Relaxed point defects in Ga2SiTe (P-4m2)

Each is one defect in a periodic cell, named by the atoms that it adds and removes. Nearby atoms may have rearranged, and its site needn't be the most stable one. Unless it was free, the lattice is the bulk crystal's, which may come from another functional.

One interstitial Si atom (Ga24Si13Te12, charge -1, atomic moments summing to 0.5 μB), loosely relaxed in r2SCAN+rVV10:
49
Lattice="-4.1655 -8.3309 -5.865 4.1655 -8.3309 5.865 -8.3309 4.1655 5.865" pbc="T T T"
Si -4.155 -8.265 -5.651
Te -6.635 -6.406 -2.975
Te -2.057 -10.334 -2.824
Si -3.223 -6.298 -2.031
Ga -6.342 -4.318 -1.344
Ga -6.323 -8.438 -1.209
Ga -1.912 -3.958 -1.196
Ga -2.076 -12.44 -1.07
Ga -2.17 -8.233 -1.08
Si -4.146 -4.54 -0.346
Si -0.045 -8.332 0.029
Si -8.29 -4.24 0.036
Si -4.269 -8.589 0.05
Si -0.011 -12.587 0.203
Ga -4.175 -2.345 0.956
Ga -7.884 -2.133 1.041
Ga -4.271 -6.456 1.14
Ga 0.012 -10.416 1.228
Ga 0.029 -6.251 1.196
Ga -4.364 -10.631 1.264
Ga -8.318 -6.298 1.274
Ga 0.056 -2.068 1.284
Ga -0.098 -14.608 1.597
Te -9.835 -1.013 2.281
Te -2.116 -6.232 2.804
Te -2.129 -2.148 2.841
Te -2.168 -10.499 2.863
Te -6.349 -10.468 3.046
Te 2.091 -10.144 3.012
Te -6.243 -6.296 3.009
Te 2.064 -6.154 3.014
Te -6.068 -2.117 2.966
Ga -2.036 -8.316 4.447
Ga -2.151 -4.182 4.608
Ga -6.296 -4.17 4.698
Ga -6.234 -0.002 4.683
Ga -6.284 -12.464 4.833
Ga -6.263 -8.389 4.818
Ga 2.121 -8.149 4.814
Si -0.055 -8.457 5.786
Si -4.019 -8.315 5.759
Si -0.099 -4.312 5.85
Si -4.199 -4.182 5.876
Si -4.187 -0.042 5.93
Si -8.247 0.025 5.951
Ga -0.29 -6.411 7.018
Ga -4.179 -6.263 7.052
Ga -4.23 -2.122 7.107
Te -2.216 -6.221 8.887

One interstitial Ga atom (Ga25Si12Te12, charge +3), loosely relaxed in r2SCAN+rVV10:
49
Lattice="-4.1655 -8.3309 -5.865 4.1655 -8.3309 5.865 -8.3309 4.1655 5.865" pbc="T T T"
Te -2.082 -10.356 -2.922
Te -6.279 -6.237 -2.894
Te -2.089 -6.08 -2.809
Ga -6.247 -8.334 -1.18
Ga -6.173 -4.085 -1.249
Ga -2.079 -12.569 -1.08
Ga -2.078 -8.251 -1.083
Ga -2.105 -3.955 -1.069
Si -8.353 -4.234 -0.112
Si -4.188 -12.439 -0.002
Si -4.187 -8.286 0.025
Si -4.199 -4.112 0.083
Ga -8.283 -6.344 1.138
Ga -4.154 -10.376 1.193
Ga 0.042 -10.406 1.221
Ga -0.004 -6.261 1.209
Ga -4.165 -6.225 1.228
Ga -0.071 -2.129 1.202
Ga -8.325 -2.035 1.195
Ga -4.173 -2.025 1.235
Ga -0.046 -14.515 1.26
Ga -10.393 -4.044 1.324
Te -6.271 -10.414 2.863
Te -2.063 -10.377 2.909
Te -6.266 -6.261 2.913
Te -2.077 -6.227 2.924
Te -6.277 -2.118 2.925
Te -2.104 -2.057 2.961
Ga -6.267 -12.552 4.422
Ga -6.25 -8.372 4.596
Ga -2.05 -8.307 4.629
Ga 2.022 -8.223 4.618
Ga -6.247 -4.199 4.639
Ga -2.089 -4.17 4.647
Ga -6.265 -0.026 4.622
Si -4.168 -8.336 5.769
Si -4.177 -4.209 5.828
Si -4.188 -0.071 5.817
Si -8.279 -8.305 5.858
Si 0.001 -8.284 5.887
Si -8.289 -4.166 5.872
Si -8.317 -0.01 5.867
Ga -4.191 -6.291 7.02
Ga 0.032 -6.203 7.047
Ga -4.193 -2.143 7.017
Te -2.098 -6.318 8.71
Te -6.211 -6.161 8.827
Te -6.235 -1.997 8.791
Si -4.151 -4.184 11.688

Te in place of one Ga atom (Ga23Si12Te13, charge +1), relaxed in r2SCAN+rVV10:
48
Lattice="-4.1655 -8.3309 -5.865 4.1655 -8.3309 5.865 -8.3309 4.1655 5.865" pbc="T T T"
Te -6.776 -6.251 -2.701
Ga -2.136 -12.536 -1.22
Ga -6.279 -8.377 -1.173
Ga -2.055 -8.372 -1.157
Ga -6.263 -4.132 -1.189
Ga -2.059 -4.124 -1.156
Si -4.167 -8.318 -0.034
Si -8.322 -4.15 0.047
Si -4.164 -4.171 -0.024
Ga -4.165 -10.405 1.154
Ga 0.003 -10.442 1.222
Ga -8.31 -6.259 1.194
Ga -4.161 -6.249 1.175
Ga -0.006 -6.249 1.185
Ga -8.188 -2.058 1.171
Ga -4.129 -2.094 1.173
Ga 0.048 -2.059 1.211
Te 0.013 -14.589 1.438
Te -6.245 -10.416 2.885
Te -2.102 -10.421 2.912
Te 2.073 -10.427 2.942
Te 2.067 -6.258 2.925
Te -6.233 -6.242 2.925
Te -2.083 -6.241 2.907
Te -6.139 -2.079 2.939
Te -2.054 -2.06 2.897
Te -10.379 -6.251 2.951
Te -9.979 -2.075 3.119
Ga -6.171 -12.465 4.607
Ga -6.185 -8.36 4.604
Ga -2.073 -8.321 4.619
Ga 2.033 -8.304 4.64
Ga -2.091 -4.153 4.621
Ga -6.24 -4.163 4.654
Ga -6.237 0.004 4.653
Si -8.307 -8.297 5.745
Si -4.139 -8.32 5.848
Si -4.165 -4.166 5.842
Si -0.024 -8.342 5.865
Si -8.3 -4.189 5.889
Si -0.036 -4.164 5.855
Si -8.297 0.015 5.883
Si -4.185 -0.023 5.898
Ga -0.169 -6.251 7.019
Ga -4.221 -6.239 7.029
Ga -4.204 -2.105 7.052
Te -2.217 -6.248 8.795
Si -4.13 -4.203 11.599

Ga in place of one Te atom (Ga25Si12Te11, charge -1, atomic moments summing to 1.1 μB), loosely relaxed in r2SCAN+rVV10:
48
Lattice="-4.1655 -8.3309 -5.865 4.1655 -8.3309 5.865 -8.3309 4.1655 5.865" pbc="T T T"
Ga -2.12 -6.266 -2.958
Te -6.276 -6.24 -2.949
Ga -2.077 -8.202 -1.33
Ga -2.072 -4.336 -1.325
Ga -2.075 -12.499 -1.198
Ga -6.246 -8.32 -1.214
Ga -6.264 -4.166 -1.165
Si -4.137 -8.323 -0.053
Si -0.02 -16.611 0.024
Si -0.021 -12.558 0.023
Si -0.044 -8.336 -0.035
Si -4.133 -4.187 -0.045
Si -0.035 -4.178 -0.039
Si -8.344 -4.117 0.051
Ga 0.003 -2.075 1.14
Ga -4.162 -10.409 1.159
Ga -0.014 -10.44 1.154
Ga -4.185 -6.258 1.174
Ga -0.009 -6.257 1.171
Ga -8.344 -6.246 1.18
Ga -4.14 -2.103 1.168
Ga 0.144 -14.585 1.385
Ga -8.485 -2.086 1.398
Te 2.055 -10.465 2.925
Te -6.241 -10.412 2.925
Te -2.095 -10.422 2.925
Te -6.255 -6.263 2.938
Te -2.103 -6.274 2.935
Te 2.066 -6.259 2.92
Te -10.427 -6.226 2.91
Te -6.229 -2.099 2.904
Te -2.063 -2.091 2.916
Ga -2.094 -4.177 4.649
Ga -6.26 -12.488 4.703
Ga -2.111 -8.361 4.688
Ga 2.087 -8.352 4.665
Ga -6.258 -8.345 4.701
Ga -6.263 -4.157 4.668
Ga -6.258 -0.027 4.666
Si -0.008 -4.176 5.848
Si -4.183 -8.384 5.923
Si -0.006 -8.339 5.857
Si -4.173 -4.171 5.861
Si -4.164 -0.006 5.851
Ga -4.189 -6.262 7.055
Ga -0.022 -6.255 7.071
Ga -4.172 -2.086 7.058
Te -2.111 -6.247 8.817

Te in place of one Si atom (Ga48Si23Te25, charge +2), relaxed in r2SCAN+rVV10:
96
Lattice="8.3309 0 -11.73 4.1655 12.4964 -5.865 8.3309 4.1655 11.73" pbc="T T T"
Ga 10.412 8.312 -12.909
Ga 10.425 12.504 -12.882
Ga 14.568 12.502 -12.884
Si 12.491 8.329 -11.729
Si 12.496 12.492 -11.7
Ga 8.357 10.413 -10.552
Ga 16.624 14.581 -10.552
Ga 8.328 6.278 -10.516
Ga 12.487 6.255 -10.525
Ga 12.491 10.405 -10.52
Ga 8.327 2.354 -10.343
Te 10.443 2.093 -8.77
Te 10.404 6.255 -8.801
Te 10.407 10.424 -8.798
Te 14.572 10.418 -8.796
Ga 6.527 12.501 -7.26
Ga 6.284 8.324 -7.066
Ga 10.42 8.342 -7.075
Ga 14.576 8.34 -7.067
Ga 10.448 12.505 -7.075
Ga 14.578 12.503 -7.074
Ga 6.25 4.198 -7.042
Ga 10.411 4.206 -7.043
Si 8.329 4.165 -5.861
Si 12.5 4.167 -5.871
Si 8.348 8.314 -5.87
Si 12.494 8.334 -5.879
Te 4.17 12.491 -5.869
Si 12.511 12.496 -5.866
Si 16.65 12.479 -5.87
Si 8.402 12.492 -5.807
Ga 4.191 2.082 -4.685
Ga 8.321 2.09 -4.66
Ga 8.319 6.244 -4.659
Ga 12.463 6.255 -4.689
Ga 8.352 10.382 -4.663
Ga 12.489 10.413 -4.677
Ga 16.65 10.406 -4.661
Ga 16.641 14.548 -4.667
Ga 12.486 14.582 -4.677
Ga 4.172 6.216 -4.648
Ga 4.164 10.133 -4.478
Te 14.578 6.289 -2.967
Te 6.243 2.092 -2.931
Te 10.402 2.093 -2.931
Te 6.24 6.256 -2.93
Te 10.404 6.259 -2.934
Te 6.274 10.417 -2.903
Te 10.417 10.417 -2.931
Te 14.567 10.418 -2.936
Te 14.568 14.586 -2.939
Te 18.709 14.587 -2.902
Ga 14.309 4.173 -1.393
Ga 2.112 4.188 -1.201
Ga 6.25 4.175 -1.204
Ga 10.38 4.178 -1.213
Ga 6.248 8.31 -1.169
Ga 10.4 8.337 -1.2
Ga 14.551 8.356 -1.196
Ga 10.409 12.506 -1.206
Ga 14.578 12.504 -1.207
Si 16.663 8.397 -0.063
Si 4.175 4.18 -0.005
Si 8.318 4.166 -0.001
Si 8.332 8.325 0.007
Si 12.48 8.342 -0.005
Si 8.335 12.489 -0.004
Si 12.495 12.481 -0.02
Si 16.654 12.497 -0.013
Si 12.428 4.161 0.054
Ga 12.494 14.583 1.139
Ga 4.183 2.113 1.193
Ga 8.319 6.246 1.198
Ga 12.472 6.275 1.195
Ga 8.315 10.411 1.199
Ga 12.483 10.42 1.203
Te 6.244 2.092 2.932
Te 6.236 6.263 2.928
Te 10.409 6.258 2.928
Te 10.402 10.419 2.927
Te 14.573 10.415 2.928
Te 10.413 14.548 2.898
Te 14.571 14.553 2.893
Te 14.541 6.255 2.962
Ga 10.418 4.176 4.648
Ga 6.239 4.186 4.65
Ga 10.412 8.341 4.661
Ga 10.388 12.483 4.669
Si 8.33 4.162 5.824
Si 8.33 8.339 5.85
Si 12.502 12.42 5.798
Si 12.486 4.162 5.857
Si 12.491 8.323 5.852
Ga 8.329 6.241 7.006
Te 10.406 6.284 8.762
Te 10.412 10.42 8.789

Si in place of one Te atom (Ga48Si25Te23, charge -2), relaxed in r2SCAN+rVV10:
96
Lattice="8.3309 0 -11.73 4.1655 12.4964 -5.865 8.3309 4.1655 11.73" pbc="T T T"
Te 10.417 10.433 -14.664
Ga 14.575 12.748 -13.117
Ga 10.411 8.348 -12.927
Ga 10.442 12.528 -12.901
Si 12.565 12.493 -11.775
Si 8.336 0.063 -11.685
Si 8.339 4.093 -11.685
Si 12.501 8.322 -11.737
Si 8.338 12.492 -11.732
Ga 12.473 6.222 -10.559
Ga 12.493 10.429 -10.564
Ga 16.669 14.575 -10.575
Ga 8.353 6.218 -10.547
Ga 8.323 10.41 -10.528
Ga 8.569 2.08 -10.339
Te 6.277 2.085 -8.799
Si 10.412 2.082 -8.805
Te 6.252 6.238 -8.797
Te 10.416 6.217 -8.796
Te 6.24 10.423 -8.788
Te 10.41 10.425 -8.799
Te 14.569 10.426 -8.798
Ga 10.419 3.927 -7.263
Ga 6.251 8.329 -7.063
Ga 10.414 8.311 -7.09
Ga 14.575 8.332 -7.065
Ga 14.574 12.518 -7.062
Ga 6.28 4.144 -7.039
Ga 6.251 12.5 -7.014
Ga 10.385 12.512 -7.042
Si 8.405 4.149 -5.917
Si 4.176 4.162 -5.868
Si 12.431 4.153 -5.916
Si 4.166 8.335 -5.865
Si 8.34 8.329 -5.872
Si 12.49 8.318 -5.869
Si 12.487 12.494 -5.867
Si 16.661 12.494 -5.869
Si 8.331 12.558 -5.82
Ga 4.151 2.082 -4.658
Ga 8.33 2.078 -4.702
Ga 4.163 6.25 -4.666
Ga 8.334 6.22 -4.707
Ga 12.488 6.215 -4.692
Ga 4.191 10.439 -4.683
Ga 8.306 10.433 -4.689
Ga 12.481 10.408 -4.668
Ga 16.653 10.413 -4.663
Ga 12.46 14.577 -4.651
Ga 16.663 14.581 -4.662
Te 2.078 2.087 -2.916
Te 6.245 2.09 -2.935
Te 10.419 2.09 -2.942
Te 6.251 6.248 -2.938
Te 10.405 6.247 -2.937
Te 14.574 6.249 -2.931
Te 10.4 10.428 -2.927
Te 14.569 10.412 -2.924
Te 18.739 10.419 -2.927
Te 6.248 10.453 -2.926
Te 14.57 14.588 -2.93
Ga 2.085 4.174 -1.154
Ga 6.223 4.164 -1.178
Ga 10.413 4.164 -1.193
Ga 14.609 4.181 -1.168
Ga 10.415 8.339 -1.196
Ga 14.607 8.317 -1.163
Ga 6.243 8.364 -1.224
Ga 10.385 12.526 -1.174
Ga 14.574 12.502 -1.188
Si 8.261 12.495 -0.05
Si 4.165 4.094 0.039
Si 8.324 4.159 -0.002
Si 12.502 4.166 -0.002
Si 8.323 8.333 -0.009
Si 12.5 8.319 0.003
Si 12.485 12.489 -0.001
Si 16.658 12.484 0.003
Ga 12.529 6.242 1.223
Ga 8.315 6.25 1.196
Ga 8.314 10.436 1.172
Ga 12.5 10.409 1.204
Ga 12.49 14.576 1.203
Ga 3.925 2.085 1.389
Te 6.217 2.085 2.927
Te 6.235 6.241 2.935
Te 10.408 6.25 2.933
Te 10.403 10.42 2.931
Te 10.404 14.595 2.932
Ga 6.222 4.144 4.687
Ga 10.411 4.173 4.683
Ga 10.419 8.338 4.674
Ga 10.418 12.511 4.665
Si 8.319 4.162 5.864
Si 8.328 8.324 5.865
Ga 8.337 6.243 7.077

Ga in place of one Si atom (Ga49Si23Te24, charge -1), relaxed in r2SCAN+rVV10:
96
Lattice="8.3309 0 -11.73 4.1655 12.4964 -5.865 8.3309 4.1655 11.73" pbc="T T T"
Te 10.41 6.25 -14.66
Ga 10.406 8.335 -12.922
Ga 10.414 12.502 -12.941
Ga 14.582 12.497 -12.946
Si 8.332 4.181 -11.71
Si 8.332 8.332 -11.73
Si 12.499 8.324 -11.736
Si 8.34 12.489 -11.734
Si 12.5 12.493 -11.745
Ga 8.326 2.078 -10.547
Ga 12.487 6.245 -10.535
Ga 8.32 6.264 -10.536
Ga 8.314 10.412 -10.538
Ga 12.489 10.414 -10.54
Ga 16.671 14.567 -10.541
Te 6.241 2.102 -8.79
Te 10.415 2.102 -8.786
Te 10.409 6.258 -8.794
Te 6.257 10.419 -8.803
Te 10.409 10.426 -8.802
Te 14.576 10.421 -8.801
Ga 6.245 4.171 -7.062
Ga 10.431 4.169 -7.055
Ga 6.243 8.343 -7.06
Ga 10.41 8.346 -7.065
Ga 14.582 8.341 -7.057
Ga 10.451 12.507 -7.052
Ga 14.611 12.504 -7.059
Ga 6.256 12.507 -7.042
Si 4.171 4.149 -5.872
Si 8.336 4.163 -5.873
Si 12.505 4.168 -5.854
Si 8.329 8.332 -5.869
Si 12.491 8.333 -5.877
Ga 4.169 12.487 -5.865
Si 8.364 12.492 -5.889
Si 12.53 12.495 -5.869
Si 16.687 12.495 -5.867
Si 4.175 8.303 -5.847
Ga 4.155 2.078 -4.677
Ga 8.33 2.08 -4.674
Ga 4.157 6.221 -4.677
Ga 8.328 6.248 -4.67
Ga 12.508 6.261 -4.665
Ga 4.156 10.406 -4.679
Ga 8.324 10.422 -4.671
Ga 12.498 10.415 -4.668
Ga 16.663 10.413 -4.67
Ga 12.492 14.576 -4.662
Ga 16.662 14.584 -4.668
Te 2.098 2.094 -2.942
Te 6.246 2.09 -2.937
Te 10.416 2.085 -2.935
Te 6.242 6.251 -2.932
Te 10.412 6.253 -2.931
Te 14.567 6.261 -2.938
Te 6.248 10.398 -2.927
Te 10.413 10.416 -2.934
Te 14.578 10.421 -2.932
Te 14.574 14.586 -2.931
Te 18.733 14.565 -2.919
Ga 2.067 4.167 -1.193
Ga 6.229 4.17 -1.192
Ga 10.386 4.168 -1.184
Ga 14.579 4.169 -1.177
Ga 6.26 8.34 -1.19
Ga 10.42 8.335 -1.19
Ga 14.593 8.334 -1.191
Ga 10.415 12.499 -1.193
Ga 14.58 12.504 -1.193
Si 4.15 4.155 0.001
Si 8.306 4.158 0
Si 12.472 4.157 -0.023
Si 8.338 8.316 0.006
Si 12.505 8.319 -0.002
Si 8.324 12.487 -0.013
Si 12.497 12.493 0
Ga 4.156 2.069 1.196
Ga 8.331 6.24 1.208
Ga 12.5 6.232 1.194
Ga 8.329 10.41 1.194
Ga 12.489 10.407 1.194
Ga 12.493 14.574 1.213
Te 6.243 2.085 2.936
Te 10.413 6.246 2.935
Te 6.24 6.254 2.937
Te 10.407 10.42 2.933
Te 14.568 10.422 2.933
Te 10.395 14.58 2.924
Ga 6.255 4.169 4.678
Ga 10.417 4.17 4.68
Ga 10.417 8.335 4.669
Ga 10.441 12.507 4.67
Si 8.335 4.16 5.874
Si 8.335 8.323 5.865
Ga 8.331 6.247 7.078
